Relaxed crystal structures

Co3Ni12Bi (P4/mmm), relaxed in r2SCAN:
{"group": "P4/mmm", "cell": {"a": 7.126, "c": 3.598}, "sites": [["Bi", "1a", 0, 0, 0], ["Co", "1c", 0.5, 0.5, 0], ["Co", "2f", 0, 0.5, 0], ["Ni", "4j", 0.2628, 0.2628, 0], ["Ni", "4m", 0.2743, 0, 0.5], ["Ni", "4o", 0.2544, 0.5, 0.5]]}

Ni7Te (I4/m), relaxed in r2SCAN:
{"group": "I4/m", "cell": {"a": 15.236, "c": 3.557}, "sites": [["Te", "8h", 0.0276, 0.1632, 0], ["Ni", "8h", 0.1972, 0.1393, 0], ["Ni", "8h", 0.1263, 0.2319, 0.5], ["Ni", "8h", 0.9565, 0.2623, 0.5], ["Ni", "8h", 0.0548, 0.3305, 0], ["Ni", "8h", 0.2853, 0.2018, 0.5], ["Ni", "8h", 0.8932, 0.3542, 0], ["Ni", "8h", 0.9879, 0.4208, 0.5]]}

Fe2Ni13Te (P4/mmm), relaxed in r2SCAN:
{"group": "P4/mmm", "cell": {"a": 7.118, "c": 3.566}, "sites": [["Te", "1a", 0, 0, 0], ["Ni", "1c", 0.5, 0.5, 0], ["Fe", "2f", 0, 0.5, 0], ["Ni", "4j", 0.2588, 0.2588, 0], ["Ni", "4m", 0.2655, 0, 0.5], ["Ni", "4o", 0.2542, 0.5, 0.5]]}

Fe9Ni16Hg4Bi (P4/mmm), relaxed in r2SCAN:
{"group": "P4/mmm", "cell": {"a": 11.445, "c": 3.209}, "sites": [["Fe", "1a", 0, 0, 0], ["Fe", "4j", 0.1649, 0.1649, 0], ["Fe", "4l", 0.3385, 0, 0], ["Ni", "4m", 0.1621, 0, 0.5], ["Ni", "8q", 0.3162, 0.1579, 0.5], ["Ni", "4j", 0.3232, 0.3232, 0], ["Hg", "4n", 0.1817, 0.5, 0], ["Bi", "1c", 0.5, 0.5, 0]]}

Fe9Ni16Ag2Hg (P4/mmm), relaxed in r2SCAN:
{"group": "P4/mmm", "cell": {"a": 12.098, "c": 2.56}, "sites": [["Fe", "1a", 0, 0, 0], ["Fe", "4j", 0.1863, 0.1863, 0], ["Fe", "4l", 0.3168, 0, 0], ["Ni", "4m", 0.1567, 0, 0.5], ["Ni", "8q", 0.365, 0.1729, 0.5], ["Ni", "4j", 0.3401, 0.3401, 0], ["Ag", "2e", 0, 0.5, 0.5], ["Hg", "1c", 0.5, 0.5, 0]]}

Mn3Ni12Au (P4/mmm), relaxed in r2SCAN:
{"group": "P4/mmm", "cell": {"a": 7.178, "c": 3.565}, "sites": [["Au", "1a", 0, 0, 0], ["Mn", "1c", 0.5, 0.5, 0], ["Mn", "2f", 0, 0.5, 0], ["Ni", "4j", 0.2542, 0.2542, 0], ["Ni", "4m", 0.2577, 0, 0.5], ["Ni", "4o", 0.2515, 0.5, 0.5]]}

Fe3Ni4Zn (P4/mmm), relaxed in r2SCAN:
{"group": "P4/mmm", "cell": {"a": 5.156, "c": 3.422}, "sites": [["Zn", "1a", 0, 0, 0], ["Fe", "1c", 0.5, 0.5, 0], ["Fe", "2f", 0, 0.5, 0], ["Ni", "4k", 0.2522, 0.2522, 0.5]]}
